Relaxed crystal structures

Cs3AlGe2O7 (C2/c), relaxed in r2SCAN+rVV10:
{"group": "C2/c", "cell": {"a": 9.611, "b": 17.038, "c": 7.597, "beta": 126.6}, "sites": [["Cs", "4e", 0, 0.013, 0.25], ["Cs", "8f", 0.2117, 0.1962, 0.7301], ["Al", "4e", 0, 0.44, 0.25], ["Ge", "8f", 0.1632, 0.4006, 0.7397], ["O", "4e", 0, 0.6453, 0.25], ["O", "8f", 0.1038, 0.3765, 0.4773], ["O", "8f", 0.1376, 0.1358, 0.0564], ["O", "8f", 0.1575, 0.4966, 0.2616]]}

Cs2GeO3 (Cmce), relaxed in r2SCAN+rVV10:
{"group": "Cmce", "cell": {"a": 5.79, "b": 12.687, "c": 13.755}, "sites": [["Cs", "8f", 0, 0.9485, 0.1354], ["Cs", "8f", 0, 0.6315, 0.0665], ["Ge", "8f", 0, 0.7574, 0.3225], ["O", "8e", 0.25, 0.718, 0.25], ["O", "8f", 0, 0.8916, 0.3425], ["O", "8f", 0, 0.6777, 0.4239]]}

Cs4TiGeO6 (Cmc21), relaxed in r2SCAN+rVV10:
{"group": "Cmc2_1", "cell": {"a": 5.987, "b": 12.525, "c": 13.774}, "sites": [["Cs", "4a", 0, 0.6912, 0.1354], ["Cs", "4a", 0, 0.8007, 0.8637], ["Cs", "4a", 0, 0.3804, 0.0721], ["Cs", "4a", 0, 0.1176, 0.9315], ["Ge", "4a", 0, 0.5094, 0.329], ["Ti", "4a", 0, 0.9943, 0.6805], ["O", "8b", 0.2379, 0.4764, 0.2534], ["O", "4a", 0, 0.6455, 0.3511], ["O", "4a", 0, 0.4264, 0.4292], ["O", "4a", 0, 0.8589, 0.647], ["O", "4a", 0, 0.0739, 0.5755]]}

Cs2GeP2O7 (Pba2), relaxed in r2SCAN:
{"group": "Pba2", "cell": {"a": 7.87, "b": 8.83, "c": 6.18}, "sites": [["Cs", "4c", 0.3372, 0.8197, 0], ["Ge", "2a", 0, 0, 0.4756], ["P", "4c", 0.1437, 0.6157, 0.5228], ["O", "2b", 0, 0.5, 0.6153], ["O", "4c", 0.1607, 0.5984, 0.2832], ["O", "4c", 0.305, 0.5612, 0.6498], ["O", "4c", 0.091, 0.7703, 0.6045]]}

Cs2GeV2O8 (P-3), relaxed in r2SCAN+rVV10:
{"group": "P-3", "cell": {"a": 5.265, "c": 9.675}, "sites": [["Cs", "2d", "1/3", "2/3", 0.6513], ["Ge", "1a", 0, 0, 0], ["V", "2d", "1/3", "2/3", 0.161], ["O", "2d", "1/3", "2/3", 0.3337], ["O", "6g", 0.2531, 0.3192, 0.1124]]}

Cs2Ti2GeO7 (P-421m), relaxed in r2SCAN+rVV10:
{"group": "P-42_1m", "cell": {"a": 8.388, "c": 6.466}, "sites": [["Cs", "4e", 0.3397, 0.1603, 0.5083], ["Ge", "2a", 0, 0, 0], ["Ti", "4e", 0.1456, 0.3544, 0.9654], ["O", "2c", 0.5, 0, 0.1346], ["O", "4e", 0.1478, 0.3522, 0.2262], ["O", "8f", 0.0824, 0.156, 0.8525]]}

Cs2TiGe3O9 (R32), relaxed in r2SCAN+rVV10:
{"group": "R32", "cell": {"a": 10.453, "c": 16.356}, "sites": [["Cs", "9d", 0.221, 0, 0], ["Cs", "3b", 0, 0, 0.5], ["Ti", "6c", 0, 0, 0.2424], ["Ge", "9d", 0.5628, 0, 0], ["Ge", "9e", 0.6022, 0, 0.5], ["O", "18f", 0.6169, -0.025, 0.2518], ["O", "18f", 0.8257, 0.9254, 0.8264], ["O", "18f", 0.8237, 0.8873, 0.313]]}

Cs4Ti4Ge3O16 (R3m), relaxed in r2SCAN+rVV10:
{"group": "R3m", "cell": {"a": 11.107, "c": 13.775}, "sites": [["Cs", "3a", 0, 0, 0.68], ["Cs", "9b", 0.1409, -0.1409, 0.3455], ["Ti", "3a", 0, 0, 0.1296], ["Ti", "9b", -0.0928, 0.0928, -0.0484], ["Ge", "9b", -0.1665, 0.1665, 0.1629], ["O", "3a", 0, 0, -0.1185], ["O", "9b", 0.0778, -0.0778, 0.034], ["O", "9b", -0.0822, 0.0822, 0.2085], ["O", "9b", -0.1726, 0.1726, 0.0358], ["O", "18c", 0.2581, 0.2527, -0.1302]]}

Cs2TiGe3O9 (P-6c2), relaxed in r2SCAN+rVV10:
{"group": "P-6c2", "cell": {"a": 7.025, "c": 10.655}, "sites": [["Cs", "2a", 0, 0, 0], ["Cs", "2e", "2/3", "1/3", 0], ["Ti", "2c", "1/3", "2/3", 0], ["Ge", "6k", 0.0893, 0.3058, 0.25], ["O", "6k", 0.2631, 0.1873, 0.25], ["O", "12l", 0.1117, 0.4385, 0.1096]]}

Cs2SnGe3O9 (P63/m), relaxed in r2SCAN+rVV10:
{"group": "P6_3/m", "cell": {"a": 7.271, "c": 10.48}, "sites": [["Cs", "4f", "1/3", "2/3", 0.0582], ["Sn", "2b", 0, 0, 0], ["Ge", "6h", 0.3735, 0.2354, 0.25], ["O", "6h", 0.4922, 0.0744, 0.25], ["O", "12i", 0.2458, 0.2191, 0.1086]]}
